Relaxed structures from a DFT study of these cases:
- Mo(CO)6 adsorbed on a full inhibitor layer of 2,2,6,6-tetramethyl-3,5-heptanedione (enol) (bound by Hthd + OH* → C11H19O2* + H2O; 1.4 per nm²) on amorphous SiO2 with 4.1 OH per nm²
- the reaction Mo(CO)6 → Mo(CO)5* + CO at a full inhibitor layer of 2,2,6,6-tetramethyl-3,5-heptanedione (enol) (bound by Hthd + OH* → C11H19O2* + H2O; 1.4 per nm²) on amorphous SiO2 with 4.1 OH per nm²
- the reaction [C11H19O2]* + Mo(CO)6 → [C11H19O2]Mo(CO)5* + CO at a full inhibitor layer of 2,2,6,6-tetramethyl-3,5-heptanedione (enol) (bound by Hthd + OH* → C11H19O2* + H2O; 1.4 per nm²) on amorphous SiO2 with 4.1 OH per nm²
- Mo(CO)6 adsorbed on a full inhibitor layer of 2,2,6,6-tetramethyl-3,5-heptanedione (enol) (bound by Hthd + OH* → C11H19O2* + H2O; 1.4 per nm²), less one molecule per cell, on amorphous SiO2 with 4.1 OH per nm²
- the reaction Mo(CO)6 → Mo(CO)5* + CO at a full inhibitor layer of 2,2,6,6-tetramethyl-3,5-heptanedione (enol) (bound by Hthd + OH* → C11H19O2* + H2O; 1.4 per nm²), less one molecule per cell, on amorphous SiO2 with 4.1 OH per nm²
- the reaction [C11H19O2]* + Mo(CO)6 → [C11H19O2]Mo(CO)5* + CO at a full inhibitor layer of 2,2,6,6-tetramethyl-3,5-heptanedione (enol) (bound by Hthd + OH* → C11H19O2* + H2O; 1.4 per nm²), less one molecule per cell, on amorphous SiO2 with 4.1 OH per nm²

They can include metastable forms and reference structures, such as a clean host or a free molecule. Learned potentials proposed many of the starting structures, and made any amorphous part.

A slab (C28H48MoO68Si29), relaxed in r2SCAN+rVV10 with the first 34 atoms held:
174
Lattice="12.0481 0 0 -0.1842 12.0409 0 0 0 30" pbc="T T F"
H 6.495 8.504 6
H 1.397 2.37 6.221
H 5.891 4.253 6.189
H 11.44 11.547 6.235
O 0.269 11.591 6.618
O 0.771 2.226 6.933
O 8.161 3.645 7.092
H 10.633 4.226 7.212
Si 6.606 3.958 7.436
Si 6.571 8.685 7.449
Si 0.771 0.764 7.654
O 7.192 10.182 7.744
H 2.94 4.14 7.884
Si 9.444 3.98 8.027
O 5.941 2.668 8.148
O 7.549 7.546 8.092
O 5.076 8.57 8.086
O 2.237 0.405 8.21
O 6.488 5.182 8.481
O 9.145 0.083 8.704
O 11.695 0.874 8.784
O 9.067 5.368 8.81
O 3.884 10.753 8.875
O 9.703 2.679 8.951
Si 7.654 6.183 8.968
Si 7.948 10.878 9.001
Si 3.326 0.06 9.346
Si 10.2 1.178 9.301
Si 4.285 9.267 9.312
O 8.806 9.659 9.647
O 2.968 8.441 9.835
O 6.863 11.426 10.101
O 5.329 9.28 10.562
O 2.308 11.819 10.685
Si 2.99 4.291 9.331
O 3.032 5.886 9.464
O 4.483 1.15 9.662
Si 5.357 2.511 9.661
O 4.35 3.717 9.987
O 1.756 3.617 10.148
O 7.327 6.447 10.531
Si 2.858 7.021 10.567
O 6.535 2.643 10.788
O 10.299 1.043 10.893
Si 9.194 9.49 11.225
O 1.408 6.787 11.255
O 10.671 10.029 11.517
O 11.721 3.166 11.623
O 4.128 7.048 11.586
Si 1.284 3.296 11.671
O 9.012 7.973 11.739
Si 7.088 11.485 11.718
O 9.053 3.151 11.84
Si 4.97 8.408 11.919
Si 10.44 2.24 11.972
Si 7.583 2.438 12.005
Si 7.667 7.099 11.967
Si 2.006 0.296 12.128
O 7.91 0.87 12.079
O 8.161 10.363 12.1
O 2.013 1.93 12.19
O 0.314 11.847 12.329
O 6.407 7.978 12.51
O 1.67 4.572 12.63
Si 1.166 6.124 12.716
O 4.807 4.58 12.823
Si 11.438 10.623 12.81
O 5.853 11.335 12.761
O 3.992 9.269 12.87
O 7.952 5.989 13.098
O 11.694 6.174 13.287
O 0.306 9.374 13.3
O 2.727 11.619 13.27
O 10.582 1.66 13.426
O 7.061 2.844 13.492
H 9.256 3.854 13.591
O 1.953 7.167 13.703
C 4.545 4.244 13.865
O 10.455 11.226 13.947
Si 3.371 10.291 13.957
Si 1.167 8.47 14.328
Si 5.932 11.404 14.414
O 9.225 4.199 14.497
Si 8.582 5.684 14.551
Si 10.256 0.624 14.697
H 2.395 1.782 14.692
H 5.321 6.792 14.778
O 6.145 0.898 14.928
O 8.718 1.183 14.918
Si 7.334 1.993 14.87
Si 11.328 6.454 14.869
O 2.302 9.48 14.89
O 4.546 10.772 14.938
O 9.731 6.751 14.955
O 7.16 10.531 14.984
H 1.188 3.036 15.059
H 6.063 8.299 15.344
O 0.104 7.793 15.358
H 7.927 10.956 15.39
C 2 2.436 15.469
O 11.531 1.369 15.56
O 7.375 5.73 15.65
C 5.347 7.513 15.594
H 4.359 7.965 15.682
H 2.803 3.11 15.771
O 11.781 5.199 15.765
O 7.16 2.919 16.225
H 11.067 4.697 16.195
O 9.708 11.629 16.214
C 0.33 0.808 16.375
H 7.89 3.558 16.357
H 10.295 8.654 16.43
H 4.849 4.879 16.456
H 2.645 11.912 16.502
H 8.666 9.294 16.644
C 1.552 1.629 16.688
C 7.084 6.232 16.857
C 5.7 6.844 16.925
C 10.597 11.18 17.023
C -0.137 11.656 17.007
H 3.633 1.303 17.107
H 3.697 6.047 17.118
C 2.705 0.736 17.155
O 9.467 4.549 17.211
C 4.724 5.678 17.189
C 9.572 8.99 17.168
H 0.22 3.16 17.469
H 0.596 11.236 17.67
O 5.551 11.205 17.69
C 6.18 0.212 17.82
C 1.101 2.606 17.795
H 9.315 8.153 17.812
C 7.898 6.131 17.944
H 1.901 3.318 17.995
H 4.593 8.337 18.002
H 6.322 8.663 17.952
C 10.141 10.133 18.014
C 9.13 5.39 18.066
H 11.252 7.027 18.073
C 5.578 7.871 18.053
H 2.579 0.384 18.181
H 4.876 5.268 18.189
H 11.917 5.404 18.19
O 9.968 1.622 18.345
C 8.833 1.757 18.329
H 0.044 9.19 18.305
H 8.228 11.119 18.322
Mo 6.805 2.049 18.47
H 0.861 2.077 18.72
C 11.382 6.175 18.738
H 7.55 6.645 18.823
C 4.877 2.518 18.903
C 11.294 9.649 18.892
C 9.026 10.677 18.915
H 5.674 7.414 19.04
H 10.803 3.603 19.312
C 10.045 5.637 19.283
O 3.876 2.83 19.37
H 8.603 9.849 19.488
H 11.713 10.468 19.479
C 6.99 3.712 19.605
H -0.045 6.492 19.58
H 10.926 8.901 19.592
H 9.398 11.42 19.621
H 9.231 7.591 19.864
C 10.355 4.316 19.998
C 6.857 1.15 20.187
C 9.464 6.62 20.302
H 9.468 3.867 20.447
O 6.897 4.514 20.426
H 11.07 4.515 20.799
H 8.56 6.231 20.771
H 10.2 6.785 21.091
O 6.913 0.588 21.194

A slab (C27H48MoO67Si29), relaxed in r2SCAN+rVV10 with the first 34 atoms held:
172
Lattice="12.0481 0 0 -0.1842 12.0409 0 0 0 30" pbc="T T F"
H 6.495 8.504 6
H 1.397 2.37 6.221
H 5.891 4.253 6.189
H 11.44 11.547 6.235
O 0.269 11.591 6.618
O 0.771 2.226 6.933
O 8.161 3.645 7.092
H 10.633 4.226 7.212
Si 6.606 3.958 7.436
Si 6.571 8.685 7.449
Si 0.771 0.764 7.654
O 7.192 10.182 7.744
H 2.94 4.14 7.884
Si 9.444 3.98 8.027
O 5.941 2.668 8.148
O 7.549 7.546 8.092
O 5.076 8.57 8.086
O 2.237 0.405 8.21
O 6.488 5.182 8.481
O 9.145 0.083 8.704
O 11.695 0.874 8.784
O 9.067 5.368 8.81
O 3.884 10.753 8.875
O 9.703 2.679 8.951
Si 7.654 6.183 8.968
Si 7.948 10.878 9.001
Si 3.326 0.06 9.346
Si 10.2 1.178 9.301
Si 4.285 9.267 9.312
O 8.806 9.659 9.647
O 2.968 8.441 9.835
O 6.863 11.426 10.101
O 5.329 9.28 10.562
O 2.308 11.819 10.685
Si 2.989 4.292 9.332
O 3.025 5.889 9.461
O 4.48 1.154 9.66
Si 5.354 2.515 9.661
O 4.35 3.724 9.994
O 1.754 3.619 10.148
O 7.328 6.452 10.53
Si 2.86 7.02 10.569
O 6.534 2.648 10.784
O 10.295 1.049 10.893
Si 9.195 9.496 11.225
O 1.414 6.791 11.266
O 10.671 10.037 11.516
O 11.718 3.174 11.623
O 4.138 7.033 11.582
Si 1.283 3.3 11.673
O 9.016 7.98 11.739
Si 7.086 11.489 11.717
O 9.044 3.155 11.845
Si 4.971 8.403 11.916
Si 10.435 2.248 11.97
Si 7.571 2.446 12.01
Si 7.673 7.102 11.966
Si 2.006 0.296 12.127
O 7.897 0.877 12.088
O 8.163 10.372 12.098
O 2.009 1.929 12.185
O 0.315 11.85 12.332
O 6.411 7.979 12.51
O 1.676 4.573 12.632
Si 1.17 6.123 12.726
O 5.842 11.33 12.747
Si 11.435 10.63 12.813
O 3.985 9.258 12.864
O 7.964 5.988 13.087
O 11.696 6.172 13.294
O 0.297 9.378 13.305
O 2.729 11.617 13.268
O 10.58 1.67 13.423
O 7.032 2.857 13.492
H 9.255 3.848 13.588
O 1.947 7.17 13.716
O 10.452 11.238 13.947
Si 3.37 10.285 13.953
Si 1.158 8.475 14.334
Si 5.933 11.397 14.399
O 9.224 4.193 14.495
Si 8.58 5.677 14.545
H 2.366 1.823 14.625
Si 10.255 0.639 14.696
H 5.481 7.146 14.76
O 6.142 0.888 14.919
O 8.714 1.194 14.915
Si 7.321 1.993 14.863
Si 11.324 6.457 14.875
O 2.297 9.485 14.89
O 7.174 10.53 14.945
O 4.551 10.759 14.93
H 1.183 3.08 15.046
O 9.726 6.744 14.96
C 2.001 2.469 15.422
O 0.09 7.802 15.365
H 7.934 10.954 15.363
O 11.534 1.395 15.553
O 7.351 5.72 15.616
H 2.819 3.133 15.711
H 4.905 4.911 15.721
C 5.345 7.632 15.725
O 11.781 5.204 15.775
H 4.321 8.005 15.783
H 6.022 8.485 15.787
O 7.137 2.901 16.23
H 11.066 4.7 16.198
O 9.726 11.646 16.217
C 0.35 0.829 16.345
H 7.863 3.545 16.367
H 10.096 8.696 16.367
H 2.662 11.929 16.386
C 1.582 1.645 16.641
H 3.629 5.736 16.633
C 4.672 5.411 16.662
C 7.004 6.147 16.836
H 8.536 9.404 16.791
C 5.576 6.644 16.874
H 3.674 1.302 17.008
C 10.633 11.186 17
C -0.103 11.667 16.966
C 2.742 0.738 17.062
O 9.437 4.562 17.197
C 9.483 9.044 17.194
H 0.299 3.188 17.478
H 4.79 4.691 17.476
H 0.645 11.235 17.603
O 5.74 11.073 17.681
C 6.303 0.105 17.816
C 1.171 2.607 17.777
H 9.263 8.197 17.84
C 7.809 6.079 17.931
H 1.991 3.296 17.978
H 11.197 6.994 18.035
C 10.198 10.136 17.998
H 2.637 0.362 18.081
C 9.071 5.387 18.054
H 0.072 9.097 18.117
H 11.857 5.376 18.217
C 5.222 7.311 18.201
H 4.187 7.654 18.156
O 10.008 1.675 18.291
C 8.869 1.775 18.291
H 5.85 8.185 18.389
Mo 6.832 1.974 18.469
H 8.371 11.207 18.495
H 0.937 2.064 18.694
C 11.318 6.167 18.732
H 7.422 6.548 18.819
C 11.388 9.572 18.773
C 4.892 2.309 18.967
H 5.308 6.623 19.044
C 9.208 10.736 19.005
C 9.973 5.65 19.277
H 10.744 3.621 19.355
H 11.885 10.352 19.353
O 3.887 2.534 19.475
H 11.032 8.824 19.478
C 6.942 3.653 19.593
H 11.93 6.512 19.569
H 8.813 9.933 19.631
H 9.684 11.47 19.656
H 9.145 7.61 19.814
C 10.274 4.341 20.019
C 6.969 1.079 20.182
C 9.382 6.65 20.272
O 6.818 4.458 20.407
H 9.383 3.893 20.458
H 8.478 6.264 20.744
H 10.971 4.559 20.832
H 10.111 6.834 21.063
O 7.081 0.524 21.189

A slab (C28H48MoO68Si29), relaxed in r2SCAN+rVV10 with the first 34 atoms held:
174
Lattice="12.0481 0 0 -0.1842 12.0409 0 0 0 30" pbc="T T F"
H 6.495 8.504 6
H 1.397 2.37 6.221
H 5.891 4.253 6.189
H 11.44 11.547 6.236
O 0.269 11.591 6.618
O 0.771 2.226 6.933
O 8.161 3.645 7.092
H 10.633 4.226 7.212
Si 6.606 3.958 7.436
Si 6.571 8.685 7.449
Si 0.771 0.764 7.654
O 7.192 10.182 7.744
H 2.94 4.14 7.884
Si 9.444 3.98 8.027
O 5.941 2.668 8.148
O 7.549 7.546 8.092
O 5.076 8.57 8.086
O 2.237 0.405 8.21
O 6.488 5.182 8.481
O 9.145 0.083 8.704
O 11.695 0.874 8.784
O 9.067 5.368 8.81
O 3.884 10.753 8.875
O 9.703 2.679 8.951
Si 7.654 6.183 8.968
Si 7.948 10.878 9.001
Si 3.326 0.06 9.346
Si 10.2 1.178 9.301
Si 4.285 9.267 9.312
O 8.806 9.659 9.647
O 2.968 8.441 9.835
O 6.863 11.426 10.101
O 5.329 9.28 10.562
O 2.308 11.819 10.685
Si 3.004 4.291 9.337
O 3.027 5.888 9.468
O 4.479 1.157 9.662
Si 5.364 2.512 9.66
O 4.369 3.729 9.997
O 1.782 3.615 10.169
O 7.332 6.437 10.541
Si 2.858 7.022 10.574
O 6.575 2.647 10.746
O 10.302 1.048 10.896
Si 9.204 9.483 11.218
O 1.416 6.792 11.28
O 10.695 9.993 11.486
O 11.727 3.188 11.603
O 4.135 7.039 11.589
Si 1.292 3.302 11.688
O 9.007 7.969 11.742
Si 7.093 11.474 11.712
O 9.076 3.134 11.892
Si 4.956 8.417 11.918
Si 10.473 2.236 11.984
Si 7.587 2.438 11.991
Si 7.654 7.112 11.973
Si 2.007 0.295 12.133
O 7.895 0.866 12.078
O 8.189 10.373 12.091
O 1.997 1.928 12.219
O 0.322 11.821 12.317
O 6.399 7.999 12.505
O 1.662 4.577 12.659
Si 1.165 6.132 12.742
O 5.846 11.279 12.725
Si 11.439 10.601 12.786
O 3.957 9.268 12.855
O 7.899 6.035 13.156
O 11.689 6.199 13.308
O 0.309 9.363 13.298
O 2.736 11.631 13.275
O 10.728 1.652 13.429
O 7.006 2.871 13.439
H 9.269 3.896 13.641
O 1.949 7.17 13.738
O 10.411 11.193 13.889
H 5.819 5.324 14.038
Si 3.371 10.301 13.959
H 4.104 5.632 14.276
Si 1.171 8.488 14.348
Si 5.952 11.348 14.378
O 9.296 4.3 14.526
Si 10.248 0.591 14.639
Si 8.58 5.762 14.589
O 8.759 1.286 14.769
Si 7.312 1.989 14.802
C 5.011 5.273 14.764
O 6.184 0.839 14.857
Si 11.315 6.541 14.881
O 9.725 6.859 14.921
O 2.301 9.501 14.898
O 7.17 10.45 14.917
O 4.565 10.74 14.933
H 4.866 4.227 15.041
H 6.288 7.794 14.987
H 2.015 1.473 15.106
H 4.531 7.922 15.088
H 7.973 10.841 15.295
O 0.102 7.847 15.394
O 11.593 1.119 15.562
H 11.314 4.475 15.615
C 5.427 7.612 15.628
H 1.418 3.041 15.664
O 11.754 5.304 15.834
O 7.651 5.742 15.922
C 1.95 2.137 15.968
C 5.265 6.133 16.013
O 7.099 2.873 16.129
O 9.482 11.61 16.098
H 2.965 2.416 16.253
H 7.806 3.488 16.335
H 3.162 6.335 16.357
H 5.521 8.243 16.515
C 6.55 5.706 16.692
H 1.739 11.456 16.684
C 11.916 1.02 16.819
H 9.424 4.162 16.88
C 4.039 6.007 16.918
H 8.219 9.514 16.918
C 1.274 1.454 17.158
H 3.865 4.972 17.222
H 7.054 11.785 17.229
C 9.76 11.766 17.342
C 2.022 0.142 17.494
H 9.032 6.705 17.532
H 3.08 0.36 17.624
C 11.06 0.46 17.749
O 4.934 1.772 17.758
H 4.114 6.63 17.811
C 9.652 3.933 17.92
H 9.618 9.107 17.922
C 8.656 9.622 17.91
H 10.739 3.923 18.009
C 6.59 5.311 17.991
H 0.843 3.358 18.127
H 9.281 2.934 18.161
C 7.477 11.83 18.232
C 8.825 11.09 18.321
C 1.298 2.395 18.369
H 5.607 5.243 18.439
H 10.571 6.455 18.358
H 1.455 11.733 18.411
H 7.765 0.841 18.512
C 9.485 6.399 18.472
H 2.336 2.581 18.648
H 7.996 9.128 18.625
H 11.335 0.477 18.79
C 5.08 2.306 18.762
C 7.573 4.812 18.934
C 9.089 4.984 18.89
H 6.771 11.366 18.923
H 0.799 1.976 19.243
H 9.188 7.108 19.245
C 9.336 11.154 19.76
O 7.134 4.179 19.916
H 10.3 10.653 19.87
H 9.613 0.14 20.117
O 2.987 5.295 20.054
C 3.884 4.59 20.193
H 10.751 4.869 20.246
O 5.266 7.829 20.201
C 9.673 4.697 20.277
H 8.62 10.653 20.413
C 6.277 7.445 20.516
Mo 5.285 3.165 20.598
H 9.492 3.668 20.585
H 9.238 5.355 21.03
C 6.425 1.574 21.204
C 3.741 2.125 21.219
O 6.957 0.634 21.588
O 2.819 1.513 21.55
C 5.52 3.988 22.469
O 5.617 4.421 23.522

A slab (C27H48MoO67Si29), relaxed in r2SCAN+rVV10 with the first 34 atoms held:
172
Lattice="12.0481 0 0 -0.1842 12.0409 0 0 0 30" pbc="T T F"
H 6.495 8.504 6
H 1.397 2.37 6.221
H 5.891 4.253 6.189
H 11.44 11.547 6.236
O 0.269 11.591 6.618
O 0.771 2.226 6.933
O 8.161 3.645 7.092
H 10.633 4.226 7.212
Si 6.606 3.958 7.436
Si 6.571 8.685 7.449
Si 0.771 0.764 7.654
O 7.192 10.182 7.744
H 2.94 4.14 7.884
Si 9.444 3.98 8.027
O 5.941 2.668 8.148
O 7.549 7.546 8.092
O 5.076 8.57 8.086
O 2.237 0.405 8.21
O 6.488 5.182 8.481
O 9.145 0.083 8.704
O 11.695 0.874 8.784
O 9.067 5.368 8.81
O 3.884 10.753 8.875
O 9.703 2.679 8.951
Si 7.654 6.183 8.968
Si 7.948 10.878 9.001
Si 3.326 0.06 9.346
Si 10.2 1.178 9.301
Si 4.285 9.267 9.312
O 8.806 9.659 9.647
O 2.968 8.441 9.835
O 6.863 11.426 10.101
O 5.329 9.28 10.562
O 2.308 11.819 10.685
Si 3.003 4.291 9.337
O 3.026 5.888 9.468
O 4.479 1.157 9.662
Si 5.364 2.513 9.66
O 4.369 3.73 9.997
O 1.782 3.615 10.169
O 7.334 6.435 10.542
Si 2.858 7.022 10.574
O 6.574 2.648 10.746
O 10.302 1.048 10.896
Si 9.204 9.483 11.218
O 1.416 6.792 11.281
O 10.695 9.993 11.486
O 11.727 3.187 11.603
O 4.134 7.038 11.589
Si 1.292 3.302 11.688
O 9.008 7.969 11.743
Si 7.093 11.475 11.712
O 9.076 3.134 11.891
Si 4.956 8.417 11.917
Si 10.473 2.236 11.984
Si 7.588 2.439 11.991
Si 7.654 7.112 11.974
Si 2.007 0.295 12.133
O 7.895 0.867 12.077
O 8.189 10.374 12.091
O 1.997 1.928 12.219
O 0.322 11.821 12.317
O 6.399 8 12.504
O 1.662 4.577 12.659
Si 1.166 6.132 12.743
O 5.846 11.278 12.725
Si 11.439 10.601 12.787
O 3.957 9.268 12.855
O 7.898 6.038 13.161
O 11.69 6.199 13.311
O 0.309 9.363 13.299
O 2.736 11.63 13.275
O 10.727 1.652 13.429
O 7.007 2.873 13.438
H 9.275 3.899 13.632
O 1.95 7.17 13.739
O 10.412 11.194 13.89
Si 3.372 10.301 13.959
H 5.818 5.329 14.055
H 4.11 5.667 14.298
Si 1.171 8.488 14.348
Si 5.952 11.349 14.378
O 9.305 4.3 14.517
Si 10.247 0.592 14.64
Si 8.585 5.759 14.59
O 8.756 1.284 14.766
Si 7.31 1.989 14.801
C 5.013 5.297 14.786
O 6.184 0.84 14.856
Si 11.317 6.54 14.884
O 9.726 6.859 14.925
O 2.303 9.5 14.898
O 7.171 10.452 14.916
O 4.565 10.741 14.933
H 6.345 7.795 14.986
H 2.021 1.444 15.091
H 4.853 4.256 15.072
H 4.592 7.958 15.079
H 7.972 10.845 15.297
O 0.104 7.847 15.396
O 11.589 1.123 15.564
H 11.317 4.473 15.62
C 5.479 7.636 15.626
H 1.433 3.014 15.652
O 11.756 5.304 15.839
O 7.663 5.71 15.928
C 1.963 2.108 15.953
C 5.287 6.165 16.026
O 7.095 2.872 16.128
O 9.479 11.609 16.097
H 2.981 2.383 16.233
H 7.756 3.549 16.288
H 3.191 6.423 16.375
H 5.583 8.273 16.506
C 6.563 5.715 16.705
H 1.748 11.426 16.678
C 11.929 0.997 16.815
H 9.433 4.124 16.879
C 4.061 6.071 16.934
H 8.229 9.497 16.908
C 1.29 1.428 17.146
H 3.861 5.041 17.237
H 7.069 11.768 17.237
C 9.774 11.742 17.34
C 2.038 0.116 17.483
H 9.065 6.669 17.537
H 3.098 0.332 17.603
C 11.086 0.418 17.745
O 4.971 1.698 17.737
H 4.155 6.69 17.827
C 9.651 3.891 17.919
H 9.627 9.078 17.905
C 8.667 9.596 17.899
H 10.738 3.864 18.018
C 6.6 5.322 18.005
H 0.867 3.335 18.112
H 9.263 2.897 18.152
C 7.496 11.806 18.239
C 8.843 11.061 18.319
C 1.319 2.371 18.355
H 10.601 6.397 18.361
H 1.478 11.712 18.405
H 7.788 0.814 18.524
H 5.62 5.281 18.461
C 9.515 6.356 18.476
H 2.359 2.554 18.63
H 8.006 9.1 18.612
C 5.112 2.245 18.734
H 11.377 0.414 18.781
C 7.579 4.794 18.937
C 9.099 4.947 18.891
H 6.791 11.34 18.93
H 0.821 1.955 19.232
H 9.229 7.071 19.248
C 9.36 11.117 19.756
O 7.134 4.155 19.912
H 10.321 10.609 19.86
O 2.97 5.206 20.008
H 9.645 0.102 20.115
C 3.876 4.513 20.156
H 10.759 4.803 20.246
C 9.679 4.647 20.277
H 8.644 10.619 20.41
Mo 5.291 3.106 20.573
H 9.484 3.619 20.582
H 9.256 5.306 21.036
C 6.462 1.544 21.197
C 3.762 2.029 21.163
O 2.846 1.396 21.471
O 7.012 0.622 21.597
C 5.464 3.919 22.454
O 5.522 4.339 23.515

A slab (C17H30MoO67Si29), relaxed in r2SCAN+rVV10 with the first 34 atoms held:
144
Lattice="12.0481 0 0 -0.1842 12.0409 0 0 0 30" pbc="T T F"
H 6.495 8.504 6
H 1.397 2.37 6.221
H 5.891 4.253 6.189
H 11.44 11.547 6.235
O 0.269 11.591 6.618
O 0.771 2.226 6.933
O 8.161 3.645 7.092
H 10.633 4.226 7.212
Si 6.606 3.958 7.436
Si 6.571 8.685 7.449
Si 0.771 0.764 7.654
O 7.192 10.182 7.744
H 2.94 4.14 7.884
Si 9.444 3.98 8.027
O 5.941 2.668 8.148
O 7.549 7.546 8.092
O 5.076 8.57 8.086
O 2.237 0.405 8.21
O 6.488 5.182 8.481
O 9.145 0.083 8.704
O 11.695 0.874 8.784
O 9.067 5.368 8.81
O 3.884 10.753 8.875
O 9.703 2.679 8.951
Si 7.654 6.183 8.968
Si 7.948 10.878 9.001
Si 3.326 0.06 9.346
Si 10.2 1.178 9.301
Si 4.285 9.267 9.312
O 8.806 9.659 9.647
O 2.968 8.441 9.835
O 6.863 11.426 10.101
O 5.329 9.28 10.562
O 2.308 11.819 10.685
Si 2.994 4.287 9.339
O 2.997 5.885 9.473
O 4.474 1.16 9.662
Si 5.363 2.515 9.665
O 4.365 3.734 9.991
O 1.779 3.602 10.178
O 7.31 6.424 10.533
Si 2.856 7.021 10.578
O 6.548 2.637 10.776
O 10.32 1.057 10.896
Si 9.213 9.482 11.212
O 1.424 6.796 11.314
O 10.708 9.977 11.497
O 11.727 3.192 11.634
O 4.144 7.032 11.578
Si 1.289 3.293 11.697
O 9.004 7.964 11.703
Si 7.112 11.484 11.712
O 9.059 3.143 11.817
Si 4.965 8.406 11.91
Si 10.441 2.265 11.982
Si 7.597 2.453 12.003
Si 7.655 7.1 11.95
Si 2.02 0.286 12.138
O 7.905 0.871 12.088
O 8.209 10.38 12.093
O 1.996 1.918 12.232
O 0.346 11.794 12.35
O 6.412 8.013 12.495
O 1.684 4.563 12.671
O 5.88 11.269 12.749
Si 1.197 6.117 12.772
Si 11.45 10.58 12.8
O 3.97 9.251 12.859
O 7.933 6.067 13.16
O 0.305 9.328 13.323
O 2.766 11.628 13.276
O 10.674 1.646 13.422
O 11.731 6.162 13.374
O 7.039 2.847 13.471
O 1.989 7.155 13.762
O 10.429 11.183 13.905
Si 3.394 10.29 13.954
Si 1.208 8.473 14.358
Si 5.976 11.32 14.396
Si 10.242 0.591 14.634
O 5.053 5.182 14.63
Si 8.261 6.514 14.69
O 9.719 7.238 14.695
Si 7.32 1.989 14.844
Si 11.209 6.665 14.842
O 6.235 0.788 14.927
O 8.761 1.255 14.866
O 2.321 9.504 14.904
O 7.166 10.357 14.942
O 4.586 10.715 14.937
H 2.031 1.729 14.98
H 7.096 8.418 15.076
O 7.154 7.484 15.346
H 7.98 10.741 15.314
O 0.161 7.822 15.426
O 11.546 1.157 15.583
H 1.126 3.087 15.639
O 8.367 5.181 15.626
C 4.964 5.354 15.751
C 1.851 2.309 15.884
O 11.118 5.422 15.897
H 7.466 3.821 16.02
H 9.262 5.027 15.972
O 7.079 2.929 16.126
O 9.506 11.508 16.115
H 2.793 2.783 16.169
H 11.882 5.266 16.463
H 2.316 11.685 16.454
H 8.948 8.946 16.568
C 0.05 0.758 16.692
C 1.371 1.42 17.032
C 10.096 11.282 17.223
C 2.419 0.326 17.301
O 4.81 8.853 17.316
O 1.552 5.549 17.374
H 10.455 8.594 17.42
H 7.387 10.78 17.429
H 3.394 0.789 17.457
C 2.695 5.602 17.497
C 4.745 7.724 17.451
C 9.427 8.944 17.545
C 11.332 11.869 17.524
Mo 4.696 5.689 17.787
H 0.404 3.037 18.139
C 4.817 3.677 18.176
C 6.717 5.782 18.209
H 8.895 8.238 18.185
C 9.396 10.34 18.185
H 1.993 11.778 18.187
C 1.165 2.27 18.299
C 7.942 10.806 18.365
H 11.829 11.621 18.445
O 4.907 2.573 18.452
O 7.809 5.83 18.535
H 2.103 2.765 18.557
H 7.899 11.821 18.765
H 0.861 1.657 19.149
H 7.441 10.14 19.069
H 11.092 9.887 19.488
C 10.076 10.282 19.552
C 4.314 6.036 19.757
H 10.11 11.263 20.032
H 9.508 9.613 20.2
O 4.077 6.233 20.859
